Relaxed structures from a DFT study of CH2CH(O)CH2NC adsorbed on Ni-terminated δ-Ni2Si(100) (axes b < a < c)

They can include metastable forms and reference structures, such as a clean host or a free molecule. Learned potentials proposed many of the starting structures, and made any amorphous part.

A slab (C4H5NNi48OSi24), relaxed in rev-vdW-DF2 with the first 32 atoms held:
83
Lattice="10.2355 0 0 -0.551 10.2207 0 0 0 25" pbc="T T F"
Ni 0.311 1.679 6
Ni 7.85 4.234 6
Ni 5.154 6.789 6
Ni 2.457 9.344 6
Ni 4.737 0.949 6.646
Ni 2.041 3.504 6.646
Ni 9.58 6.059 6.646
Ni 6.883 8.614 6.646
Si 9.008 0.055 6.872
Si 6.311 2.61 6.872
Si 3.615 5.165 6.872
Si 0.918 7.72 6.872
Si 2.542 1.332 7.232
Si -0.155 3.887 7.232
Si 7.384 6.443 7.232
Si 4.687 8.998 7.232
Ni 8.507 2.226 7.459
Ni 5.81 4.782 7.459
Ni 3.114 7.337 7.459
Ni 0.417 9.892 7.459
Ni 6.777 0.401 8.104
Ni 4.081 2.956 8.104
Ni 1.384 5.511 8.104
Ni 8.923 8.067 8.104
Ni 0.762 2.154 8.508
Ni 8.3 4.709 8.508
Ni 5.604 7.264 8.508
Ni 2.907 9.819 8.508
Ni 9.268 0.329 9.154
Ni 6.571 2.884 9.154
Ni 3.874 5.439 9.154
Ni 1.178 7.994 9.154
Si 5.003 1.213 9.283
Si 2.295 3.79 9.32
Si 9.84 6.335 9.347
Si 7.142 8.885 9.327
Si 3.349 7.583 9.749
Si 8.738 2.473 9.782
Si 6.025 5.02 9.796
Si 0.651 10.123 9.791
Ni 2.777 1.585 9.865
Ni 0.086 4.147 9.918
Ni 7.614 6.682 9.918
Ni 4.925 9.238 9.924
Ni 9.321 8.511 10.531
Ni 7.207 0.828 10.553
Ni 4.479 3.364 10.575
Ni 1.857 6.027 10.599
Ni 0.334 1.695 11.048
Ni 7.872 4.266 11.046
Ni 5.124 6.833 11.066
Ni 2.507 9.3 11.084
Ni 4.742 0.898 11.48
Ni 2.012 3.461 11.535
Ni 9.542 6.022 11.571
Ni 6.825 8.603 11.551
Si 2.521 1.284 12.134
Ni 8.477 2.188 12.223
Si 6.248 2.558 12.166
Si -0.188 3.843 12.236
Ni 5.76 4.756 12.205
Si 3.518 5.059 12.215
Si 7.336 6.435 12.249
Si 4.583 8.887 12.243
Ni 0.398 9.838 12.225
Si 8.399 10.194 12.236
Si 0.841 7.614 12.264
Ni 3.056 7.247 12.553
Ni 1.303 5.405 12.92
Ni 8.869 8.022 12.877
Ni 6.787 0.432 12.952
Ni 4.041 2.844 12.967
O 4.91 9.387 13.861
C 3.955 1.842 14.466
C 3.594 7.452 14.497
H 4.386 6.701 14.638
H 2.1 9.598 14.583
C 4.107 8.825 14.927
H 2.731 7.16 15.118
N 3.845 0.929 15.222
C 2.936 9.76 15.291
H 4.791 8.75 15.791
H 2.59 9.508 16.305

A slab (C4H5NNi48OSi24), relaxed in rev-vdW-DF2 with the first 32 atoms held:
83
Lattice="10.2355 0 0 -0.551 10.2207 0 0 0 25" pbc="T T F"
Ni 0.311 1.679 6
Ni 7.85 4.234 6
Ni 5.154 6.789 6
Ni 2.457 9.344 6
Ni 4.737 0.949 6.646
Ni 2.041 3.504 6.646
Ni 9.58 6.059 6.646
Ni 6.883 8.614 6.646
Si 9.008 0.055 6.872
Si 6.311 2.61 6.872
Si 3.615 5.165 6.872
Si 0.918 7.72 6.872
Si 2.542 1.332 7.232
Si -0.155 3.887 7.232
Si 7.384 6.443 7.232
Si 4.687 8.998 7.232
Ni 8.507 2.226 7.459
Ni 5.81 4.782 7.459
Ni 3.114 7.337 7.459
Ni 0.417 9.892 7.459
Ni 6.777 0.401 8.104
Ni 4.081 2.956 8.104
Ni 1.384 5.511 8.104
Ni 8.923 8.067 8.104
Ni 0.762 2.154 8.508
Ni 8.3 4.709 8.508
Ni 5.604 7.264 8.508
Ni 2.907 9.819 8.508
Ni 9.268 0.329 9.154
Ni 6.571 2.884 9.154
Ni 3.874 5.439 9.154
Ni 1.178 7.994 9.154
Si 2.306 3.762 9.315
Si 9.835 6.341 9.329
Si 7.14 8.885 9.348
Si 4.987 1.219 9.352
Si 8.748 2.455 9.789
Si 6.038 5.025 9.782
Si 3.321 7.58 9.803
Si 0.639 10.123 9.784
Ni 0.088 4.14 9.883
Ni 7.61 6.682 9.923
Ni 4.917 9.245 9.922
Ni 2.773 1.568 9.963
Ni 7.188 0.843 10.534
Ni 4.504 3.386 10.531
Ni 9.311 8.489 10.523
Ni 1.785 5.933 10.587
Ni 7.899 4.259 11.037
Ni 5.176 6.843 11.034
Ni 0.407 1.726 11.053
Ni 2.496 9.425 11.059
Ni 2.07 3.475 11.537
Ni 4.68 0.952 11.594
Ni 9.565 6.023 11.552
Ni 6.845 8.584 11.579
Ni 8.519 2.178 12.214
Si 6.295 2.557 12.175
Si -0.151 3.853 12.17
Ni 5.804 4.775 12.191
Si 3.566 5.128 12.194
Ni 3.076 7.33 12.222
Ni 0.354 9.818 12.152
Si 7.377 6.423 12.252
Si 0.843 7.62 12.274
Si 4.651 9.006 12.251
Si 8.372 10.182 12.285
Si 2.51 1.37 12.455
Ni 6.734 0.377 12.878
Ni 4.141 2.975 12.918
Ni 8.882 8.009 12.891
Ni 1.353 5.423 12.979
O 2.021 1.102 14.049
C 1.391 4.538 14.555
C 3.978 2.439 14.802
H 4.883 1.855 15.023
C 2.724 1.648 15.18
H 4.043 3.39 15.357
N 1.447 3.734 15.417
H 2.994 0.782 15.815
C 1.725 2.47 16.017
H 0.779 1.916 16.12
H 2.142 2.636 17.023

A slab (C4H5NNi48OSi24), relaxed in rev-vdW-DF2 with the first 32 atoms held:
83
Lattice="10.2355 0 0 -0.551 10.2207 0 0 0 25" pbc="T T F"
Ni 0.311 1.679 6
Ni 7.85 4.234 6
Ni 5.154 6.789 6
Ni 2.457 9.344 6
Ni 4.737 0.949 6.646
Ni 2.041 3.504 6.646
Ni 9.58 6.059 6.646
Ni 6.883 8.614 6.646
Si 9.008 0.055 6.872
Si 6.311 2.61 6.872
Si 3.615 5.165 6.872
Si 0.918 7.72 6.872
Si 2.542 1.332 7.232
Si -0.155 3.887 7.232
Si 7.384 6.443 7.232
Si 4.687 8.998 7.232
Ni 8.507 2.226 7.459
Ni 5.81 4.782 7.459
Ni 3.114 7.337 7.459
Ni 0.417 9.892 7.459
Ni 6.777 0.401 8.104
Ni 4.081 2.956 8.104
Ni 1.384 5.511 8.104
Ni 8.923 8.067 8.104
Ni 0.762 2.154 8.508
Ni 8.3 4.709 8.508
Ni 5.604 7.264 8.508
Ni 2.907 9.819 8.508
Ni 9.268 0.329 9.154
Ni 6.571 2.884 9.154
Ni 3.874 5.439 9.154
Ni 1.178 7.994 9.154
Si 2.306 3.762 9.315
Si 9.835 6.341 9.329
Si 7.14 8.885 9.348
Si 4.987 1.219 9.353
Si 8.748 2.456 9.789
Si 6.038 5.026 9.782
Si 3.321 7.58 9.803
Si 0.639 10.124 9.783
Ni 0.089 4.14 9.884
Ni 7.61 6.682 9.924
Ni 4.918 9.245 9.922
Ni 2.773 1.568 9.964
Ni 7.188 0.843 10.534
Ni 4.505 3.387 10.53
Ni 9.312 8.489 10.523
Ni 1.786 5.933 10.587
Ni 7.9 4.26 11.037
Ni 5.177 6.844 11.033
Ni 0.406 1.727 11.054
Ni 2.497 9.424 11.059
Ni 2.071 3.474 11.538
Ni 4.679 0.952 11.595
Ni 9.566 6.024 11.552
Ni 6.847 8.585 11.579
Ni 0.356 9.819 12.149
Ni 8.518 2.179 12.215
Si 6.296 2.557 12.173
Si -0.151 3.854 12.171
Ni 5.806 4.776 12.189
Si 3.567 5.128 12.19
Ni 3.078 7.33 12.223
Si 7.378 6.424 12.253
Si 0.845 7.621 12.274
Si 4.653 9.007 12.251
Si 8.373 10.184 12.285
Si 2.509 1.369 12.46
Ni 6.735 0.377 12.877
Ni 4.143 2.977 12.915
Ni 8.884 8.011 12.891
Ni 1.354 5.423 12.979
O 2.03 1.107 14.058
C 1.398 4.54 14.556
C 3.99 2.448 14.8
H 4.897 1.867 15.021
C 2.738 1.656 15.184
H 4.054 3.401 15.352
N 1.458 3.74 15.422
H 3.012 0.792 15.819
C 1.744 2.479 16.025
H 0.799 1.924 16.137
H 2.167 2.649 17.027

A slab (C4H5NNi48OSi24), relaxed in rev-vdW-DF2 with the first 32 atoms held:
83
Lattice="10.2355 0 0 -0.551 10.2207 0 0 0 25" pbc="T T F"
Ni 0.311 1.679 6
Ni 7.85 4.234 6
Ni 5.154 6.789 6
Ni 2.457 9.344 6
Ni 4.737 0.949 6.646
Ni 2.041 3.504 6.646
Ni 9.58 6.059 6.646
Ni 6.883 8.614 6.646
Si 9.008 0.055 6.872
Si 6.311 2.61 6.872
Si 3.615 5.165 6.872
Si 0.918 7.72 6.872
Si 2.542 1.332 7.232
Si -0.155 3.887 7.232
Si 7.384 6.443 7.232
Si 4.687 8.998 7.232
Ni 8.507 2.226 7.459
Ni 5.81 4.782 7.459
Ni 3.114 7.337 7.459
Ni 0.417 9.892 7.459
Ni 6.777 0.401 8.104
Ni 4.081 2.956 8.104
Ni 1.384 5.511 8.104
Ni 8.923 8.067 8.104
Ni 0.762 2.154 8.508
Ni 8.3 4.709 8.508
Ni 5.604 7.264 8.508
Ni 2.907 9.819 8.508
Ni 9.268 0.329 9.154
Ni 6.571 2.884 9.154
Ni 3.874 5.439 9.154
Ni 1.178 7.994 9.154
Si 4.995 1.217 9.303
Si 2.306 3.771 9.295
Si 9.837 6.346 9.338
Si 7.144 8.888 9.343
Si 0.651 10.141 9.742
Si 8.741 2.464 9.782
Si 6.041 5.034 9.78
Si 3.316 7.575 9.807
Ni 2.783 1.57 9.921
Ni 0.083 4.144 9.876
Ni 7.629 6.704 9.923
Ni 4.911 9.231 9.91
Ni 7.17 0.837 10.517
Ni 4.507 3.39 10.543
Ni 1.782 5.923 10.595
Ni 9.416 8.577 10.611
Ni 7.879 4.274 11.039
Ni 0.362 1.657 11.057
Ni 5.151 6.821 11.052
Ni 2.389 9.384 11.099
Ni 4.693 0.936 11.518
Ni 2.046 3.438 11.495
Ni 9.567 6.03 11.561
Ni 6.828 8.566 11.563
Si 2.46 1.212 12.238
Ni 8.472 2.175 12.175
Si 6.254 2.536 12.212
Si -0.184 3.834 12.153
Ni 5.781 4.751 12.217
Si 3.546 5.118 12.161
Si 7.356 6.4 12.239
Ni 3.047 7.316 12.245
Si 4.627 8.991 12.24
Si 8.358 10.17 12.206
Si 0.81 7.639 12.305
Ni 0.325 9.866 12.588
Ni 6.716 0.358 12.861
Ni 4.111 2.993 12.936
Ni 8.822 7.985 12.929
Ni 1.333 5.362 12.996
O 2.917 1.649 13.848
C 0.835 0.515 14.432
H 0.041 1.277 14.375
C 1.421 4.355 14.5
C 2.128 1.14 14.943
H -0.042 9.951 15.132
N 1.492 3.498 15.315
H 2.749 0.379 15.454
C 1.943 2.306 15.95
H 2.909 2.528 16.434
H 1.229 2.004 16.73

A slab (C4H5NNi48OSi24), relaxed in rev-vdW-DF2 with the first 32 atoms held:
83
Lattice="10.2355 0 0 -0.551 10.2207 0 0 0 25" pbc="T T F"
Ni 0.311 1.679 6
Ni 7.85 4.234 6
Ni 5.154 6.789 6
Ni 2.457 9.344 6
Ni 4.737 0.949 6.646
Ni 2.041 3.504 6.646
Ni 9.58 6.059 6.646
Ni 6.883 8.614 6.646
Si 9.008 0.055 6.872
Si 6.311 2.61 6.872
Si 3.615 5.165 6.872
Si 0.918 7.72 6.872
Si 2.542 1.332 7.232
Si -0.155 3.887 7.232
Si 7.384 6.443 7.232
Si 4.687 8.998 7.232
Ni 8.507 2.226 7.459
Ni 5.81 4.782 7.459
Ni 3.114 7.337 7.459
Ni 0.417 9.892 7.459
Ni 6.777 0.401 8.104
Ni 4.081 2.956 8.104
Ni 1.384 5.511 8.104
Ni 8.923 8.067 8.104
Ni 0.762 2.154 8.508
Ni 8.3 4.709 8.508
Ni 5.604 7.264 8.508
Ni 2.907 9.819 8.508
Ni 9.268 0.329 9.154
Ni 6.571 2.884 9.154
Ni 3.874 5.439 9.154
Ni 1.178 7.994 9.154
Si 9.828 6.321 9.224
Si 4.987 1.216 9.323
Si 2.29 3.776 9.367
Si 7.141 8.878 9.377
Si 8.74 2.475 9.762
Si 6.04 5.033 9.762
Si 3.361 7.576 9.791
Si 0.643 10.147 9.785
Ni 2.766 1.575 9.938
Ni 0.085 4.143 9.914
Ni 4.928 9.248 9.93
Ni 7.629 6.691 9.953
Ni 4.431 3.424 10.508
Ni 9.343 8.518 10.54
Ni 7.244 0.841 10.571
Ni 1.849 5.938 10.555
Ni 7.92 4.267 11.049
Ni 5.227 6.841 11.047
Ni 0.282 1.743 11.07
Ni 2.484 9.365 11.051
Ni 9.652 6.093 11.415
Ni 4.718 0.885 11.554
Ni 1.939 3.494 11.629
Ni 6.871 8.54 11.639
Si 6.221 2.557 11.915
Si 0.942 7.722 12.14
Si 8.385 10.172 12.135
Ni 5.769 4.754 12.154
Ni 3.15 7.298 12.234
Ni 0.387 9.907 12.217
Si 2.528 1.328 12.268
Si 9.961 3.913 12.273
Si 3.522 5.068 12.288
Si 7.472 6.315 12.331
Si 4.703 8.988 12.283
Ni 8.464 2.202 12.4
Ni 4.074 2.9 12.849
Ni 1.347 5.59 12.949
Ni 8.992 7.997 12.887
Ni 6.774 0.412 13.037
O -0.22 4.589 13.902
C 7.484 1.612 14.194
C 8.218 6.359 14.194
N 8.131 2.64 14.433
H 6.878 4.271 14.432
H 8.926 7.217 14.486
C 8.909 5.057 14.696
H 7.34 6.55 14.836
C 7.818 3.961 14.935
H 9.377 5.287 15.668
H 7.62 3.887 16.016
